Relaxed surfaces of Pd5Ni2 (P-3)

Miller indices refer to the conventional cell with roughly a = 7.2 Å, c = 6.5 Å. A slab's termination, or an adsorbate's site, needn't be the most stable one. Unless it was free, the lattice is the bulk crystal's, which may come from another functional.

A (0001) slab (12 Ni and 30 Pd atoms), relaxed in r2SCAN:
42
Lattice="7.2418 0 0 -3.6209 6.2716 0 0 0 24.9598" pbc="T T F"
Pd 0.53 1.53 7.146
Pd -2.561 5.047 7.146
Pd 2.031 5.965 7.146
Pd 3.091 0.6 7.225
Pd 5.176 2.377 7.225
Pd 2.595 3.294 7.225
Pd 0 4.181 7.226
Pd 0 0 9.244
Ni 4.655 0.888 9.243
Ni 2.062 1.796 9.243
Ni -0.515 2.684 9.246
Ni 4.145 3.588 9.243
Ni 1.554 4.483 9.246
Ni -1.039 5.375 9.246
Pd 1.586 0.307 11.342
Pd 6.183 1.22 11.342
Pd 3.621 2.091 11.286
Pd 1.026 2.982 11.287
Pd -1.551 3.892 11.287
Pd 3.094 4.745 11.342
Pd 0.525 5.669 11.287
Pd 0.527 1.526 13.618
Pd -2.562 5.052 13.618
Pd 2.035 5.965 13.618
Pd 3.096 0.602 13.672
Pd 5.172 2.38 13.672
Pd 2.595 3.289 13.672
Pd 0 4.181 13.673
Pd 0 0 15.716
Ni 4.66 0.896 15.714
Ni 2.067 1.788 15.714
Ni -0.524 2.684 15.717
Ni 4.136 3.587 15.714
Ni 1.558 4.476 15.717
Ni -1.034 5.383 15.717
Pd 3.621 2.091 17.734
Pd 1.026 2.977 17.735
Pd -1.555 3.895 17.735
Pd 0.53 5.671 17.735
Pd 1.59 0.306 17.814
Pd 6.182 1.224 17.814
Pd 3.091 4.741 17.814
